Relaxed structures from a DFT study of one Ru atom on free-standing monolayer InSe with one Se vacancy in the upper face

They can include metastable forms and reference structures, such as a clean host or a free molecule. Learned potentials proposed many of the starting structures, and made any amorphous part.

A slab (In32RuSe31), relaxed in r2SCAN+rVV10:
64
Lattice="16.0297 0 0 -8.0149 13.8821 0 0 0 19" pbc="T T F"
Se -7.961 13.85 6.544
Ru 13.902 1.228 6.558
Se -2.017 3.703 6.59
Se 3.799 13.776 6.59
Se -2.028 10.424 6.9
Se 3.986 0.009 6.978
Se 7.97 0.019 7.003
Se 1.975 3.482 6.985
Se 6 3.481 6.958
Se 10.023 3.467 6.989
Se 4.004 6.942 6.956
Se 7.999 6.944 6.959
Se -0.005 6.971 6.952
Se 11.982 6.97 7.002
Se 1.975 10.4 6.952
Se 5.985 10.429 6.986
Se 9.999 10.424 6.979
In 1.847 1.097 8.095
In 7.987 11.733 8.095
In 10.098 1.104 8.169
In -0.111 4.613 8.156
In 3.998 4.632 8.238
In 8.009 4.63 8.238
In 12.107 4.584 8.168
In -2.012 8.134 8.209
In 1.999 8.1 8.226
In 6.001 8.101 8.238
In -4.002 11.564 8.221
In -0.036 11.556 8.209
In 3.963 11.671 8.157
In 5.973 1.183 8.255
In 9.976 8.117 8.256
In 14.071 1.129 8.976
In 1.758 1.012 10.953
In 10.166 1.123 10.991
In 5.97 1.177 11.031
In 12.124 4.514 10.991
In -0.07 4.576 10.973
In 4.004 4.605 11.022
In 8.015 4.626 11.025
In -2 8.118 10.992
In 2.011 8.092 10.999
In 6.028 8.11 11.023
In 9.979 8.121 11.032
In -3.997 11.561 11.003
In -0.017 11.553 10.992
In 4.015 11.652 10.974
In 8.016 11.85 10.953
In 14.516 0.872 11.691
Se 3.879 0.014 12.234
Se 8.05 0.017 12.21
Se 1.944 3.364 12.187
Se 10.054 3.449 12.239
Se -0.003 6.91 12.238
Se 12.025 6.9 12.21
Se 2.028 10.427 12.239
Se 6.073 10.514 12.187
Se 9.941 10.514 12.234
Se 6.007 3.476 12.326
Se 4.008 6.939 12.293
Se 8.007 6.939 12.326
Se -2.012 10.415 12.315
Se -1.938 3.43 12.454
Se 4.074 13.843 12.456

A slab (In32RuSe31), relaxed in r2SCAN+rVV10:
64
Lattice="16.0297 0 0 -8.0149 13.8821 0 0 0 19" pbc="T T F"
Ru 6.036 12.73 6.171
Se -0.021 0.035 7.329
Se 2.016 3.531 7.254
Se 6.031 3.489 7.339
Se -3.945 13.85 7.262
Se 10.035 3.489 7.36
Se 14.012 3.457 7.361
Se -0.006 6.943 7.36
Se 4.015 6.98 7.373
Se 8.03 6.981 7.371
Se 11.999 6.955 7.417
Se -2.004 10.404 7.374
Se 2.022 10.416 7.41
Se 9.983 10.464 7.423
Se 0.03 13.859 7.36
Se 4.092 13.813 7.49
Se 6.013 10.546 7.551
In 2.142 1.234 8.592
In 6.016 1.157 8.59
In 9.992 1.194 8.643
In 0.011 4.612 8.606
In 4.002 4.632 8.601
In 8.021 4.651 8.629
In 12.044 4.628 8.67
In -1.998 8.097 8.66
In 1.983 8.089 8.664
In 6.024 8.071 8.68
In 10.012 8.15 8.695
In -0.009 11.549 8.666
In -3.993 11.595 8.653
In 14.092 1.22 8.805
In 8.098 11.689 8.847
In 3.917 11.536 8.871
In 1.847 0.87 11.428
In 10.037 1.144 11.444
In 5.996 1.159 11.378
In -0.008 4.513 11.395
In 3.974 4.566 11.392
In 8.019 4.663 11.417
In -2.008 8.057 11.443
In -4.023 11.577 11.449
In 12.063 4.555 11.462
In 1.961 8.05 11.453
In 6.022 8.19 11.482
In 9.975 8.212 11.485
In -0.027 11.528 11.457
In 14.203 0.801 11.614
In 7.958 12.199 11.613
In 3.936 11.528 11.653
Se 1.984 3.303 12.609
Se 4.042 0.007 12.701
Se 14.072 3.29 12.684
Se 6.015 3.471 12.657
Se 10.002 3.467 12.696
Se -0.025 6.829 12.691
Se 4.007 6.909 12.661
Se 11.991 6.925 12.685
Se 8.003 6.965 12.721
Se -2.036 10.371 12.716
Se 9.915 10.581 12.698
Se -0.018 13.876 12.664
Se 1.903 10.322 12.81
Se 6.074 10.499 12.753
Se 3.933 13.875 12.829

A slab (In32RuSe31), relaxed in r2SCAN+rVV10:
64
Lattice="16.0297 0 0 -8.0149 13.8821 0 0 0 19" pbc="T T F"
Se -2.034 3.639 6.65
Se 2.03 3.639 6.65
Se -3.955 13.803 6.756
Se -0.001 13.844 6.842
Se 3.953 13.803 6.758
Se 6.008 3.444 6.877
Se 10.017 3.445 6.877
Se 8.014 6.947 6.944
Se -0.002 6.993 6.869
Se 4.057 7.008 6.863
Se 11.971 7.007 6.863
Se -2.05 10.423 6.916
Se 2.045 10.424 6.916
Se 6.141 10.479 7.028
Se 9.883 10.48 7.03
Se -0.001 0.083 7.32
In 2.262 1.391 7.987
In 13.768 1.39 7.986
In -0.002 4.629 8.03
In 6.007 1.099 8.11
In 10.019 1.1 8.11
In 4.006 4.681 8.083
In 12.019 4.681 8.085
In -2.031 8.104 8.149
In 2.028 8.104 8.147
In -0.002 11.543 8.149
In 8.013 4.606 8.152
In 6.033 8.141 8.225
In 9.995 8.14 8.224
In -4.081 11.584 8.203
In 4.077 11.583 8.204
Ru 8.012 11.592 8.237
In 8.014 13.538 10.092
In 8.011 10.744 10.715
In 2.247 1.209 10.791
In 13.781 1.21 10.79
In -0.002 4.542 10.831
In 6.012 1.072 10.904
In 10.015 1.072 10.904
In 3.978 4.571 10.879
In 8.013 4.558 10.929
In 12.046 4.572 10.88
In -2.012 8.049 10.931
In 2.009 8.05 10.93
In -0.002 11.51 10.935
In 5.955 7.966 11.017
In 10.071 7.967 11.016
In -4.066 11.503 10.989
In 4.061 11.502 10.99
Se -0.001 6.843 12.145
Se 1.976 3.408 12.176
Se 5.979 3.4 12.155
Se 10.046 3.4 12.155
Se 14.049 3.409 12.176
Se -2.008 10.357 12.217
Se 2.003 10.357 12.217
Se -0.002 13.831 12.207
Se 3.95 6.825 12.254
Se 8.013 6.837 12.257
Se 12.076 6.826 12.254
Se 5.981 10.272 12.35
Se 10.044 10.273 12.348
Se -4 13.838 12.257
Se 3.997 13.838 12.256

A slab (In32RuSe31), relaxed in r2SCAN+rVV10:
64
Lattice="16.0297 0 0 -8.0149 13.8821 0 0 0 19" pbc="T T F"
Se -0.003 0.018 6.051
Se 3.999 0.016 6.411
Se 12.024 0.015 6.407
Se -1.993 3.455 6.427
Se 1.988 3.454 6.43
Se 4.007 6.935 6.445
Se 12.019 6.936 6.445
Se -0.002 6.965 6.425
Se -2.026 10.418 6.415
Se 2.021 10.417 6.415
Se 8.012 0.01 6.504
Se 6.014 3.458 6.47
Se 10.011 3.459 6.469
Se 8.012 6.919 6.469
Se 6.187 10.504 6.52
Se 9.839 10.503 6.521
Ru 8.013 11.839 7.318
In 14.125 1.072 7.647
In 1.897 1.07 7.651
In 5.969 1.144 7.746
In 10.056 1.145 7.744
In -0.003 4.64 7.693
In 3.984 4.604 7.71
In 12.041 4.605 7.709
In -2.01 8.107 7.701
In 2.006 8.106 7.701
In 6.019 8.14 7.693
In 10.006 8.139 7.693
In -0.002 11.548 7.708
In -4.045 11.588 7.666
In 4.04 11.588 7.664
In 8.013 4.611 7.753
In 8.014 10.839 9.66
In -4.017 11.612 10.443
In 4.014 11.613 10.44
In 1.53 1.035 10.462
In 14.496 1.037 10.457
In 5.902 1.134 10.535
In 10.124 1.134 10.534
In 3.964 4.565 10.497
In 8.013 4.554 10.543
In 12.062 4.566 10.495
In -0.001 4.678 10.48
In 6.031 8.002 10.494
In 9.994 8.002 10.494
In -2.013 8.129 10.49
In 2.01 8.129 10.49
In -0.001 11.559 10.5
Se 6.132 10.482 11.598
Se 9.895 10.481 11.6
Se 3.743 0.025 11.7
Se 8.014 0.005 11.742
Se 12.285 0.026 11.696
Se -1.942 3.401 11.717
Se 1.938 3.4 11.72
Se 5.973 3.441 11.812
Se 10.054 3.441 11.811
Se 3.994 6.918 11.765
Se 8.013 6.879 11.833
Se 12.032 6.918 11.764
Se -0.002 6.989 11.772
Se -2.045 10.446 11.774
Se 2.043 10.447 11.774
In 8.013 12.483 12.949

A slab (In32RuSe31), relaxed in r2SCAN+rVV10:
64
Lattice="16.0297 0 0 -8.0149 13.8821 0 0 0 19" pbc="T T F"
Se 7.994 13.872 6.612
Se -2.01 3.482 6.729
Se 1.994 3.491 6.729
Se 6.002 3.467 6.747
Se 0.001 6.957 6.74
Se -6.005 10.403 6.728
Se -1.991 10.408 6.74
Se 1.997 10.41 6.737
Se -3.995 13.866 6.727
Se 8.018 0.002 6.79
Se 12.048 0.001 6.768
Se 10.013 3.47 6.772
Se 4.009 6.945 6.79
Se 8.009 6.941 6.773
Se 12.016 6.939 6.772
Se 6.02 10.435 6.765
In 1.956 1.13 7.911
In 5.99 1.16 8.033
In 10.047 1.15 8.024
In 14.087 1.168 8.023
In -0.015 4.642 8.01
In 3.998 4.611 8.034
In 7.998 4.62 8.038
In 12.031 4.62 8.039
In -2.001 8.101 8.029
In 1.99 8.108 8.038
In 6.017 8.129 8.026
In 10.015 8.112 8.04
In -4.003 11.552 8.009
In 0.001 11.554 8.038
In 3.993 11.562 8.016
In 8.051 11.616 8.016
In 1.771 1.026 10.738
In 14.324 1.008 10.822
In 5.941 1.154 10.818
In 10.036 1.171 10.812
In -0.026 4.629 10.793
In 3.968 4.571 10.818
In 7.99 4.615 10.822
In 12.036 4.589 10.824
In -2.006 8.099 10.818
In 1.997 8.107 10.825
In 6.028 8.112 10.814
In 9.99 8.133 10.825
In -4.02 11.549 10.793
In 0.004 11.561 10.825
In 4 11.569 10.812
In 8.029 11.897 10.815
Se 3.868 0.002 12.026
Se 1.933 3.353 12.027
Se 14.057 3.387 12.046
Se 9.96 10.485 12.044
Se 7.99 0.013 12.063
Se 5.982 3.456 12.106
Se 10.001 3.478 12.096
Se -0.001 6.933 12.093
Se 4.004 6.916 12.063
Se 8.01 6.926 12.095
Se 12.01 6.936 12.07
Se -2.013 10.418 12.093
Se 2.02 10.422 12.114
Ru 5.918 12.676 12.251
Se 11.94 0.166 12.387
Se 6.122 10.263 12.388

A slab (In32RuSe31), relaxed in r2SCAN+rVV10:
64
Lattice="16.0297 0 0 -8.0149 13.8821 0 0 0 19" pbc="T T F"
Se 0.116 0.022 6.327
Se 11.88 0.049 6.494
Se 6.036 10.331 6.554
Se 8.06 6.914 6.747
Se 2.024 3.464 6.778
Se 6.02 3.48 6.784
Se -3.973 6.889 6.845
Se -0.006 6.898 6.803
Se 3.978 6.898 6.75
Se -1.944 10.369 6.801
Se -3.942 13.85 6.769
Se 8.035 0.007 6.883
Se 10.01 3.45 6.876
Se -6.004 10.432 6.885
Se 2.109 10.449 7.037
Se 14.022 3.214 7.09
In 14.082 0.632 7.935
In 1.938 1.064 7.893
In 6.017 8.103 7.924
In 4.25 11.748 7.949
In 7.904 11.732 7.896
In 10.108 1.11 8.112
In 6.007 1.183 8.079
In 0.017 4.57 8.069
In 4.012 4.61 8.068
In 8.001 4.641 8.088
In 12.025 4.574 8.138
In 2.014 8.035 8.087
In -1.979 8.071 8.105
In 10.026 8.083 8.065
In -3.941 11.556 8.066
In -0.006 11.575 8.132
Ru 6.074 12.495 9.795
In 5.999 8.158 10.709
In 1.902 1.001 10.751
In 0.013 4.57 10.832
In 9.985 8.14 10.845
In -3.887 11.573 10.848
In 5.972 1.222 10.854
In 9.995 1.202 10.946
In 3.988 4.612 10.858
In 11.963 4.633 10.906
In 7.956 4.708 10.872
In 1.99 8.04 10.86
In -1.989 8.072 10.899
In -0.061 11.593 10.9
In 8.399 12.261 10.94
In 13.776 0.831 11.08
In 3.854 11.906 11.109
Se 6.146 10.628 11.682
Se 14.027 3.274 11.998
Se -6 10.532 12.049
Se 3.978 0.015 12.093
Se 7.942 0.037 12.149
Se 1.976 3.311 12.061
Se 4.047 6.968 12.095
Se 7.952 7.044 12.114
Se 1.987 10.403 12.097
Se 5.985 3.51 12.17
Se 9.932 3.543 12.176
Se 0 6.865 12.174
Se 11.995 6.967 12.165
Se -1.986 10.372 12.221
Se 11.718 0.177 12.673

A slab (In32RuSe31), relaxed in r2SCAN+rVV10:
64
Lattice="16.0297 0 0 -8.0149 13.8821 0 0 0 19" pbc="T T F"
Se 15.969 0.022 6.689
Se 1.974 3.576 6.726
Se 5.894 10.365 6.728
Se 10.022 10.378 6.769
Se -3.982 13.88 6.765
Se 6.011 3.468 6.914
Se 10.022 3.457 6.937
Se 8.006 6.926 6.916
Se -0.053 6.964 6.858
Se 3.963 6.954 6.85
Se -2.038 10.419 6.881
Se 1.95 10.428 6.861
Se 8.014 0.025 6.958
Se 12.07 0.032 6.993
Se 14.01 3.398 6.989
Se 11.988 6.913 6.958
In 1.965 1.205 7.864
In 7.941 11.561 7.867
In -0.012 4.647 8.131
In 3.963 4.636 8.106
In 1.956 8.113 8.131
In 5.969 8.113 8.108
In -4.066 11.593 8.087
In 3.976 11.551 8.135
In 5.956 1.145 8.168
In 10.042 1.154 8.238
In 8.02 4.612 8.2
In 12.026 4.591 8.237
In -2.029 8.111 8.172
In 9.99 8.137 8.167
In -0.035 11.566 8.172
In 14.123 1.092 8.371
In 1.849 1.287 10.628
In 7.807 11.608 10.631
In 3.972 4.647 10.892
In -0.023 4.653 10.921
In 1.942 8.119 10.923
In 5.961 8.095 10.894
In -4.084 11.601 10.878
In 3.962 11.554 10.926
In 10.089 1.143 11.025
In 5.892 1.163 10.973
In 8.032 4.602 10.987
In 12.054 4.55 11.023
In -2.05 8.119 10.954
In 9.938 8.176 10.972
In -0.055 11.576 10.954
In 14.604 0.81 11.198
Se 1.987 3.459 12.146
Se 7.95 0.018 12.212
Se -1.914 3.333 12.188
Se 5.957 3.487 12.213
Se -0.047 6.957 12.223
Se 3.959 6.952 12.177
Se 7.96 6.957 12.214
Se 11.96 6.966 12.21
Se 1.953 10.422 12.223
Se 5.998 10.407 12.152
Se -2.097 10.451 12.202
Se 9.852 10.665 12.189
Se -4.321 13.88 12.191
Se 4.161 13.852 12.191
Se 10.018 3.455 12.311
Ru -7.099 13.335 12.264

A slab (In32RuSe31, net moment 2 μB), relaxed in r2SCAN+rVV10:
64
Lattice="16.0297 0 0 -8.0149 13.8821 0 0 0 19" pbc="T T F"
Se 5.53 10.118 6.56
Se 11.936 0.041 6.724
Se -0.06 0.114 6.69
Se 3.756 6.731 6.702
Se 1.681 10.337 6.67
Se 7.991 6.837 6.762
Se 1.906 3.431 6.869
Se 9.976 3.449 6.884
Se 13.956 3.488 6.891
Se -0.167 6.914 6.908
Se 11.94 6.9 6.944
Se 10.076 10.274 6.922
Se -4.093 13.849 6.905
Se 5.923 3.423 6.954
Se -2.198 10.437 6.955
Se -0.092 13.86 6.967
In 3.656 11.553 7.841
In 5.809 7.8 7.874
Ru -6.63 12.418 7.855
In 14.007 1.103 8.041
In 1.894 8.075 8.039
In 9.988 1.137 8.141
In 7.295 11.097 8.071
In 5.9 1.113 8.242
In 3.871 4.546 8.188
In -0.062 4.6 8.181
In 7.968 4.586 8.151
In 11.968 4.593 8.197
In 9.903 8.023 8.197
In -2.129 8.126 8.209
In -0.153 11.512 8.181
In 1.944 1.19 8.253
In -4.051 11.635 8.435
In 8.838 12.402 10.433
In 6.046 7.978 10.631
In 3.967 11.659 10.586
In 14.454 0.993 10.845
In 2.022 8.14 10.832
Se 6.447 10.653 10.757
In 10.141 1.161 10.929
In 8.06 4.651 10.944
In 5.999 1.179 11.024
In 12.074 4.594 10.978
In 0.036 4.659 10.972
In 3.994 4.665 10.984
In -2.009 8.155 10.998
In 10.005 8.221 10.972
In 0.061 11.545 10.972
In 1.94 1.37 11.058
In -3.78 11.603 11.192
Se 4.246 13.823 12.04
Se 4.068 7.071 12.119
Se 2.194 10.443 12.118
Se -6.038 10.6 12.149
Se 8.094 0.012 12.191
Se -1.914 3.335 12.159
Se 6.035 3.533 12.231
Se 10.048 3.459 12.24
Se 0.047 7 12.187
Se 7.958 7.019 12.158
Se 12.005 6.954 12.223
Se 3.953 0.112 12.34
Se 2.009 3.635 12.421
Se -1.819 10.381 12.44

A slab (In32RuSe31), relaxed in r2SCAN+rVV10:
64
Lattice="16.0297 0 0 -8.0149 13.8821 0 0 0 19" pbc="T T F"
Se 0.163 0.075 6.552
Se 11.85 0.036 6.691
Se 5.973 10.218 6.69
Ru 6.019 12.711 6.807
Se 0.01 6.93 7.048
Se -1.992 10.396 7.047
Se 8.023 0.006 7.106
Se 2.018 3.449 7.082
Se 14.037 3.414 7.084
Se 6.023 3.46 7.071
Se 10.023 3.458 7.093
Se -3.999 6.926 7.095
Se 4.034 6.918 7.106
Se 8.023 6.923 7.093
Se 2.038 10.412 7.06
Se 9.99 10.42 7.077
Se -4.003 13.879 7.083
In 14.124 1.048 8.281
In 1.912 1.087 8.303
In 10.082 1.124 8.345
In 0.009 4.617 8.326
In 12.044 4.597 8.349
In -1.98 8.092 8.339
In 2.012 8.098 8.324
In 6.031 8.145 8.345
In 10.02 8.105 8.348
In 0.02 11.547 8.323
In -3.999 11.551 8.321
In 4.072 11.586 8.301
In 7.986 11.678 8.281
In 6.005 1.157 8.358
In 4.019 4.596 8.359
In 8.015 4.61 8.362
In 1.659 0.938 11.13
In 14.329 1.017 11.108
In 10.119 1.139 11.138
In 5.968 1.16 11.141
In 0.018 4.623 11.109
In 4.004 4.561 11.142
In 8.015 4.611 11.149
In 12.065 4.582 11.134
In -1.976 8.096 11.128
In 2.012 8.095 11.11
In 10.016 8.134 11.133
In 6.062 8.171 11.138
In 0.017 11.55 11.109
In -3.987 11.557 11.104
In 4.033 11.566 11.096
In 8.067 11.892 11.107
Se 3.881 0.003 12.332
Se 1.959 3.33 12.336
Se 8.044 0.001 12.353
Se 12.192 -0.001 12.362
Se -1.934 3.361 12.365
Se 6.016 3.456 12.448
Se 10.044 3.452 12.407
Se -3.994 6.932 12.383
Se 0.024 6.925 12.408
Se 4.039 6.939 12.352
Se 8.028 6.947 12.406
Se -1.99 10.413 12.407
Se 2.038 10.413 12.39
Se -6.055 10.502 12.363
Se 6.115 10.539 12.355

A slab (In32RuSe31), relaxed in r2SCAN+rVV10:
64
Lattice="16.0297 0 0 -8.0149 13.8821 0 0 0 19" pbc="T T F"
Se 0.036 0.016 6.693
Se -2 3.568 6.728
Se -5.92 10.357 6.728
Se -3.989 6.946 6.85
Se 5.983 10.368 6.768
Se 3.959 13.871 6.767
Se 5.982 3.448 6.935
Se 9.994 3.459 6.914
Se 7.998 6.917 6.914
Se 0.026 6.956 6.857
Se -1.973 10.419 6.858
Se 2.014 10.412 6.881
Se 3.937 0.023 6.99
Se 7.991 0.016 6.956
Se 1.993 3.389 6.989
Se 4.015 6.905 6.956
In 14.039 1.198 7.867
In 8.063 11.552 7.867
In -0.014 4.639 8.132
In 12.04 4.629 8.107
In -1.983 8.104 8.129
In 10.033 8.104 8.108
In -4 11.542 8.133
In 4.042 11.584 8.09
In 5.963 1.146 8.235
In 10.05 1.136 8.167
In 3.979 4.583 8.234
In 7.984 4.604 8.197
In 2.003 8.104 8.17
In 6.014 8.127 8.167
In 0.01 11.557 8.17
In 1.887 1.084 8.371
In 14.15 1.283 10.631
In 8.193 11.602 10.631
In -0.006 4.646 10.922
In 12.029 4.64 10.893
In -1.971 8.111 10.921
In 10.038 8.088 10.893
In -3.989 11.545 10.923
In 4.062 11.594 10.88
In 5.912 1.136 11.021
In 10.108 1.155 10.972
In 3.946 4.542 11.02
In 7.969 4.595 10.984
In 2.022 8.113 10.952
In 6.06 8.167 10.972
In 0.027 11.568 10.953
In 1.396 0.8 11.196
Se 14.014 3.454 12.148
Se 10.004 10.4 12.15
Se 8.049 0.011 12.209
Se 1.885 3.324 12.185
Se 10.043 3.478 12.212
Se -3.989 6.945 12.177
Se 8.039 6.949 12.212
Se 0.019 6.95 12.221
Se 4.039 6.956 12.209
Se -1.981 10.414 12.222
Se 2.071 10.444 12.2
Se 6.15 10.652 12.193
Se -4.189 13.844 12.186
Se 4.292 13.873 12.193
Se 5.983 3.448 12.307
Ru 7.069 13.329 12.265

A slab (In32RuSe31, net moment 2 μB), relaxed in r2SCAN+rVV10:
64
Lattice="16.0297 0 0 -8.0149 13.8821 0 0 0 19" pbc="T T F"
Se 1.792 10.27 6.679
Se 5.958 10.385 6.742
Se 3.947 13.814 6.691
Se -7.926 13.876 6.703
Se 1.999 3.469 6.85
Se 3.956 6.893 6.832
Se 6.021 3.469 6.886
Se 10.015 3.463 6.904
Se -0.119 6.823 6.903
Se 8.042 6.929 6.865
Se -2.147 10.351 6.919
Se -3.965 13.839 6.879
Se -0.006 13.839 6.867
Se 11.96 6.911 6.978
Se 13.975 3.201 7.22
Se 9.79 10.521 7.273
In 3.84 11.459 7.865
In 5.98 8.098 8.03
In 2.007 1.129 8.102
In 6.026 1.145 8.144
In 10.056 1.1 8.083
In 3.991 4.601 8.147
In 1.921 8.033 8.073
In -0.074 11.496 8.092
In 14.043 0.659 8.196
In -0.003 4.521 8.187
In 8.012 4.635 8.171
In 11.988 4.583 8.239
In -2.053 8.056 8.219
In 9.956 8.094 8.265
In -4.049 11.599 8.274
In 7.653 11.758 8.355
Ru 6.159 12.783 10.359
In 3.74 11.395 10.647
In 6.056 8.199 10.802
In 2.159 1.073 10.932
In 10.14 1.12 10.867
In 6.136 1.193 10.922
In 4.045 4.62 10.938
In 1.977 8.053 10.87
In -0.028 11.524 10.89
In 0.105 4.628 10.956
In 8.042 4.678 10.965
In 11.966 4.684 11.016
In -2.011 8.074 11.009
In 9.969 8.194 11.042
In -3.919 11.606 11.049
In 14.217 1.291 11.141
In 8.5 12.656 11.374
Se 6.012 10.656 11.796
Se 4.049 6.998 12.114
Se 4.105 13.684 12.069
Se 0.118 13.85 12.148
Se 2.052 3.381 12.23
Se 10.018 3.411 12.233
Se 6.055 3.493 12.226
Se 7.95 7.006 12.243
Se 1.949 10.343 12.192
Se -6.048 10.586 12.234
Se 4.197 0.059 12.282
Se -1.949 3.529 12.298
Se 0.029 6.91 12.25
Se 11.992 6.982 12.321
Se -1.953 10.382 12.295

A slab (In32RuSe31, net moment 2 μB), relaxed in r2SCAN+rVV10:
64
Lattice="16.0297 0 0 -8.0149 13.8821 0 0 0 19" pbc="T T F"
Se 0.25 0.093 6.382
Se 11.784 0.07 6.463
Se 4.076 0.002 6.844
Se 2.066 3.511 6.82
Se 8.009 0.016 6.936
Se 6.022 3.531 6.887
Se 9.978 3.524 6.907
Se -0.012 6.887 6.89
Se 12.032 6.899 6.922
Se 4.024 6.977 6.886
Se 8.006 7.012 6.887
Se -1.986 10.368 6.85
Se -5.952 10.428 7.006
Se 1.998 10.406 7
Se 14.019 3.182 7.129
Se 5.999 10.546 7.339
In 14.065 0.551 7.831
In 8.194 11.91 8.026
In 2.016 1.171 8.07
In 10.066 1.188 8.122
In 0.025 4.535 8.121
In 3.831 11.903 8.115
In 6.004 1.213 8.151
In 12.033 4.564 8.185
In 4.008 4.659 8.17
In 7.996 4.703 8.185
In 1.995 8.038 8.187
In -1.994 8.075 8.173
In 6.005 8.063 8.249
In 10.027 8.069 8.217
In -3.893 11.614 8.185
In -0.06 11.572 8.176
Ru 6.064 12.34 9.579
In 1.944 0.954 10.943
In 6.005 1.216 10.921
In 0.03 4.489 10.884
In 13.778 0.668 10.963
In 10.022 1.168 10.957
In 3.988 4.6 10.969
In 11.998 4.572 10.956
In 7.991 4.71 10.975
In -1.997 8.047 10.964
In 1.984 7.996 10.964
In 6.014 8.107 11.003
In 9.994 8.142 10.994
In -3.92 11.581 10.969
In -0.062 11.55 10.951
In 3.897 11.767 11.141
In 8.262 12.513 11.101
Se 6.178 10.634 11.802
Se 14.047 3.107 11.953
Se -6.086 10.573 12.048
Se 4.074 0.017 12.222
Se 7.987 0.007 12.169
Se 1.99 3.31 12.184
Se 6.014 3.503 12.245
Se 9.969 3.488 12.23
Se -0.024 6.796 12.216
Se 12.022 6.902 12.236
Se 1.969 10.358 12.177
Se 3.998 6.925 12.278
Se 8.014 6.997 12.315
Se -1.989 10.344 12.283
Se 11.764 0.074 12.618

A slab (In32RuSe31, net moment 2 μB), relaxed in r2SCAN+rVV10:
64
Lattice="16.0297 0 0 -8.0149 13.8821 0 0 0 19" pbc="T T F"
Se 7.98 13.861 6.702
Se 1.995 3.49 6.889
Se 5.985 3.454 6.947
Se 9.98 3.454 6.949
Se 13.972 3.494 6.882
Se -0.031 6.915 6.933
Se 7.982 6.914 6.949
Se -2.041 10.395 6.933
Se 1.98 10.397 6.94
Se 5.955 10.352 6.887
Se 10.013 10.351 6.882
Se -3.993 13.863 6.889
Se 3.929 13.862 6.887
Se 3.981 6.917 6.957
Se 11.985 6.918 6.954
Se -0.033 13.869 6.957
In 1.958 1.129 8.045
In 14.003 1.136 8.046
In 7.987 11.557 8.046
In 5.979 1.143 8.224
In 9.988 1.142 8.223
In -0.032 4.584 8.198
In 3.98 4.604 8.224
In 7.982 4.607 8.231
In 11.987 4.605 8.222
In -2.028 8.082 8.207
In 1.964 8.081 8.209
In 5.983 8.077 8.223
In 9.983 8.077 8.222
In -0.033 11.541 8.209
In -4.06 11.56 8.197
In 4 11.563 8.201
Ru 7.979 13.86 9.441
In 1.758 1.014 11.003
In 14.195 1.013 10.999
In 5.947 1.146 11.01
In 10.018 1.145 11.01
In -0.033 4.573 10.982
In 3.967 4.575 11.01
In 7.982 4.607 11.018
In 12 4.577 11.009
In -2.03 8.081 10.992
In 1.965 8.079 10.993
In 6.002 8.102 11.01
In 9.964 8.102 11.009
In -0.034 11.543 10.993
In -4.07 11.565 10.982
In 4.005 11.566 10.985
In 7.976 11.785 10.999
Se 3.896 0.001 12.246
Se 1.95 3.372 12.246
Se 14.015 3.37 12.245
Se 9.927 10.45 12.245
Se 12.067 0 12.253
Se 5.978 3.45 12.298
Se 9.988 3.451 12.295
Se -0.034 6.899 12.26
Se 3.98 6.918 12.255
Se 7.984 6.923 12.295
Se 11.986 6.919 12.254
Se -2.056 10.402 12.26
Se 1.989 10.402 12.258
Se 6.034 10.448 12.253
Se -0.033 13.868 12.255
